Relaxed structures from a DFT study of the Σ11 (113)[1-10] symmetric tilt grain boundary in CsCl-type NiAl

They can include metastable forms and reference structures, such as a clean host or a free molecule. Learned potentials proposed many of the starting structures, and made any amorphous part.

One form of the boundary (NiAl), relaxed in r2SCAN:
{"group": "Cmc2_1", "cell": {"a": 4.05, "b": 13.432, "c": 24.777}, "sites": [["Al", "4a", 0, 0.0363, 0.5271], ["Al", "4a", 0, 0.051, 0.9194], ["Al", "4a", 0, 0.1268, 0.6285], ["Al", "4a", 0, 0.135, 0.2227], ["Al", "4a", 0, 0.1391, 0.8183], ["Al", "4a", 0, 0.2155, 0.3546], ["Al", "4a", 0, 0.2267, 0.7234], ["Al", "4a", 0, 0.2326, 0.0939], ["Al", "4a", 0, 0.3115, 0.456], ["Al", "4a", 0, 0.3266, 0.9911], ["Al", "4a", 0, 0.4048, 0.5603], ["Al", "4a", 0, 0.4199, 0.8846], ["Al", "4a", 0, 0.488, 0.2782], ["Al", "4a", 0, 0.493, 0.6671], ["Ni", "4a", 0, 0.0459, 0.3221], ["Ni", "4a", 0, 0.0471, 0.7213], ["Ni", "4a", 0, 0.0583, 0.1213], ["Ni", "4a", 0, 0.1288, 0.4401], ["Ni", "4a", 0, 0.1439, 0.0073], ["Ni", "4a", 0, 0.2218, 0.5422], ["Ni", "4a", 0, 0.2366, 0.905], ["Ni", "4a", 0, 0.3008, 0.2737], ["Ni", "4a", 0, 0.3138, 0.6435], ["Ni", "4a", 0, 0.3244, 0.1762], ["Ni", "4a", 0, 0.3272, 0.8009], ["Ni", "4a", 0, 0.3983, 0.3687], ["Ni", "4a", 0, 0.415, 0.0785], ["Ni", "4a", 0, 0.4927, 0.4725]]}

One form of the boundary (58 Al and 58 Ni atoms), relaxed in r2SCAN:
116
Lattice="8.0999 0 0 2.025 6.7161 0 0 0 25.7542" pbc="T T T"
Ni 5.076 4.968 0.211
Ni 9.113 4.983 0.192
Al 1.005 2.587 0.762
Al 5.088 2.561 0.764
Ni 5.076 0.104 1.194
Ni 1.023 0.172 1.272
Al 3.047 4.439 1.647
Al 7.096 4.386 1.572
Ni 3.04 1.988 2.119
Ni 7.102 1.953 2.127
Al 5.077 6.225 2.476
Al 9.118 6.218 2.463
Ni 5.084 3.776 2.881
Ni 9.108 3.794 2.89
Al 1.025 1.383 3.427
Al 5.066 1.355 3.387
Ni 7.101 5.591 3.711
Ni 3.042 5.646 3.768
Al 3.048 3.18 4.247
Al 7.091 3.156 4.239
Ni 3.034 0.746 4.68
Ni 7.104 0.713 4.655
Al 5.088 4.977 5.008
Al 9.104 4.979 5.024
Ni 1.037 2.621 5.678
Ni 5.048 2.617 5.671
Al 5.063 0.158 5.89
Al 1.027 0.174 6.015
Ni 7.096 4.326 6.347
Ni 3.049 4.435 6.273
Al 7.092 1.911 6.825
Al 3.042 1.955 6.943
Ni 5.119 6.162 7.04
Ni 9.067 6.194 7.051
Al 1.236 3.921 7.94
Al 4.856 3.893 7.947
Ni 5.088 1.415 8.241
Ni 0.996 1.552 8.297
Al 7.118 5.659 8.278
Ni 3.013 5.777 8.311
Ni 7.074 3.124 8.866
Al 2.932 0.127 9.32
Al 7.159 0.418 9.304
Ni 3.072 2.582 9.421
Al 3.04 4.756 10.305
Al 7.05 4.697 10.537
Ni 5.055 0.322 10.595
Ni 0.991 0.397 10.7
Al 0.927 2.847 10.721
Al 5.144 2.82 10.738
Ni 5.03 5.431 11.583
Ni 9.115 5.365 11.569
Al 3.048 1.145 11.833
Al 7.062 1.06 11.948
Ni 3.035 3.521 12.276
Ni 7.074 3.472 12.459
Al 3.018 5.975 12.844
Al 7.08 5.993 12.855
Ni 1.012 1.733 13.07
Ni 5.049 1.748 13.088
Al 9.12 4.129 13.639
Al 5.037 4.156 13.641
Ni 9.102 6.544 14.149
Ni 5.048 6.612 14.071
Al 3.029 2.33 14.449
Al 7.078 2.277 14.524
Ni 7.085 4.729 14.996
Ni 3.022 4.763 15.004
Al 1.007 0.498 15.34
Al 5.048 0.491 15.353
Ni 1.017 2.922 15.767
Ni 5.041 2.941 15.758
Al 9.1 5.333 16.304
Al 5.059 5.362 16.264
Ni 3.024 1.125 16.588
Ni 7.083 1.07 16.646
Al 7.077 3.536 17.124
Al 3.034 3.56 17.116
Ni 3.021 6.004 17.532
Ni 7.091 5.97 17.557
Al 1.021 1.738 17.901
Al 5.037 1.739 17.885
Ni 5.076 4.099 18.548
Ni 9.087 4.095 18.555
Al 5.062 6.558 18.767
Al 9.098 6.542 18.893
Ni 7.076 2.281 19.15
Ni 3.029 2.39 19.224
Al 3.033 4.805 19.702
Al 7.083 4.761 19.82
Ni 1.058 0.522 19.928
Ni 5.005 0.554 19.918
Al 5.269 2.823 20.824
Al 8.889 2.795 20.817
Ni 5.036 5.301 21.118
Ni 7.112 0.939 21.188
Al 3.007 1.057 21.155
Ni 9.129 5.164 21.174
Ni 3.051 3.592 21.744
Al 2.966 6.299 22.181
Al 7.193 6.589 22.197
Ni 7.053 4.134 22.298
Al 7.085 1.96 23.182
Al 3.075 2.019 23.414
Ni 5.07 6.394 23.472
Al 4.981 3.896 23.615
Al 9.198 3.87 23.599
Ni 9.134 6.319 23.577
Ni 1.01 1.351 24.447
Ni 5.095 1.285 24.46
Al 7.077 5.571 24.71
Al 3.063 5.656 24.825
Ni 7.09 3.195 25.153
Ni 3.051 3.244 25.336
Al 3.045 0.723 25.732
Al 7.107 0.742 25.722

One form of the boundary (NiAl), relaxed in r2SCAN:
{"group": "Cmc2_1", "cell": {"a": 4.05, "b": 13.432, "c": 25.098}, "sites": [["Al", "4a", 0, 0.0107, 0.9747], ["Al", "4a", 0, 0.0826, 0.5768], ["Al", "4a", 0, 0.099, 0.2418], ["Al", "4a", 0, 0.1023, 0.8685], ["Al", "4a", 0, 0.1709, 0.6819], ["Al", "4a", 0, 0.1923, 0.1436], ["Al", "4a", 0, 0.2511, 0.7861], ["Al", "4a", 0, 0.2628, 0.4032], ["Al", "4a", 0, 0.2834, 0.0425], ["Al", "4a", 0, 0.3552, 0.5071], ["Al", "4a", 0, 0.3713, 0.9372], ["Al", "4a", 0, 0.4467, 0.6107], ["Al", "4a", 0, 0.4538, 0.8299], ["Al", "4a", 0, 0.4606, 0.2193], ["Ni", "4a", 0, 0.0078, 0.1622], ["Ni", "4a", 0, 0.068, 0.7705], ["Ni", "4a", 0, 0.0741, 0.3935], ["Ni", "4a", 0, 0.1003, 0.059], ["Ni", "4a", 0, 0.1735, 0.4905], ["Ni", "4a", 0, 0.1767, 0.3199], ["Ni", "4a", 0, 0.1904, 0.9576], ["Ni", "4a", 0, 0.2635, 0.5927], ["Ni", "4a", 0, 0.276, 0.2299], ["Ni", "4a", 0, 0.352, 0.6932], ["Ni", "4a", 0, 0.3611, 0.3188], ["Ni", "4a", 0, 0.3728, 0.1312], ["Ni", "4a", 0, 0.4456, 0.4181], ["Ni", "4a", 0, 0.4638, 0.0249]]}

One form of the boundary (NiAl), relaxed in r2SCAN:
{"group": "Cmc2_1", "cell": {"a": 4.05, "b": 13.432, "c": 25.396}, "sites": [["Al", "4a", 0, 0.042, 0.0771], ["Al", "4a", 0, 0.0548, 0.6877], ["Al", "4a", 0, 0.0567, 0.2946], ["Al", "4a", 0, 0.1309, 0.9713], ["Al", "4a", 0, 0.1346, 0.4093], ["Al", "4a", 0, 0.223, 0.8711], ["Al", "4a", 0, 0.2298, 0.5085], ["Al", "4a", 0, 0.2622, 0.2422], ["Al", "4a", 0, 0.3149, 0.1413], ["Al", "4a", 0, 0.3221, 0.6078], ["Al", "4a", 0, 0.4059, 0.043], ["Al", "4a", 0, 0.4134, 0.3312], ["Al", "4a", 0, 0.4176, 0.7095], ["Al", "4a", 0, 0.4985, 0.939], ["Ni", "4a", 0, 0.0415, 0.8808], ["Ni", "4a", 0, 0.0484, 0.4939], ["Ni", "4a", 0, 0.133, 0.1605], ["Ni", "4a", 0, 0.1333, 0.7816], ["Ni", "4a", 0, 0.1374, 0.5964], ["Ni", "4a", 0, 0.2214, 0.0564], ["Ni", "4a", 0, 0.2288, 0.3315], ["Ni", "4a", 0, 0.2348, 0.6902], ["Ni", "4a", 0, 0.3157, 0.9586], ["Ni", "4a", 0, 0.3173, 0.7797], ["Ni", "4a", 0, 0.321, 0.4224], ["Ni", "4a", 0, 0.4078, 0.8584], ["Ni", "4a", 0, 0.4126, 0.5233], ["Ni", "4a", 0, 0.497, 0.1287]]}

The cleaved cell (28 Al and 28 Ni atoms), relaxed in r2SCAN:
56
Lattice="4.05 0 0 2.025 6.7161 0 0 0 37.7767" pbc="T T F"
Ni 1.013 0.862 7.013
Al 1.013 3.312 7.301
Ni 5.063 5.724 7.806
Al 3.038 1.512 8.024
Ni 3.038 3.963 8.55
Al 3.038 6.359 8.989
Ni 1.013 2.126 9.452
Al 5.063 4.565 9.887
Ni 3.038 0.329 10.273
Al 3.038 2.765 10.703
Ni 3.038 5.19 11.181
Al 1.013 0.923 11.57
Ni 1.013 3.356 12.075
Al 5.063 5.8 12.435
Ni 3.038 1.526 12.837
Al 3.038 3.939 13.366
Ni 3.038 6.424 13.697
Al 1.013 2.164 14.21
Ni 5.063 4.604 14.607
Al 3.038 0.345 14.977
Ni 3.038 2.649 15.756
Al 3.038 5.142 15.862
Ni 1.013 0.938 16.268
Al 5.063 3.384 16.838
Ni 5.063 5.872 17
Al 3.038 1.552 18.23
Ni 3.038 4.01 18.214
Al 3.038 6.413 18.217
Ni 5.063 5.898 19.436
Al 5.063 3.407 19.602
Ni 1.013 0.961 20.163
Al 3.038 5.157 20.572
Ni 3.038 2.67 20.716
Al 3.038 0.356 21.455
Ni 5.063 4.621 21.822
Al 1.013 2.186 22.232
Ni 3.038 6.447 22.732
Al 3.038 3.964 23.081
Ni 3.038 1.537 23.588
Al 5.063 5.805 23.99
Ni 5.063 3.373 24.373
Al 1.013 0.943 24.862
Ni 3.038 5.213 25.283
Al 3.038 2.782 25.71
Ni 3.038 0.317 26.133
Al 5.063 4.579 26.576
Ni 1.013 2.155 27.007
Al 3.038 6.424 27.455
Ni 3.038 3.983 27.887
Al 3.038 1.525 28.252
Ni 5.063 5.798 28.7
Al 1.013 3.359 29.281
Ni 1.013 0.888 29.655
Al 3.038 5.149 30.067
Ni 3.038 2.661 30.286
Al 3.038 0.32 30.764
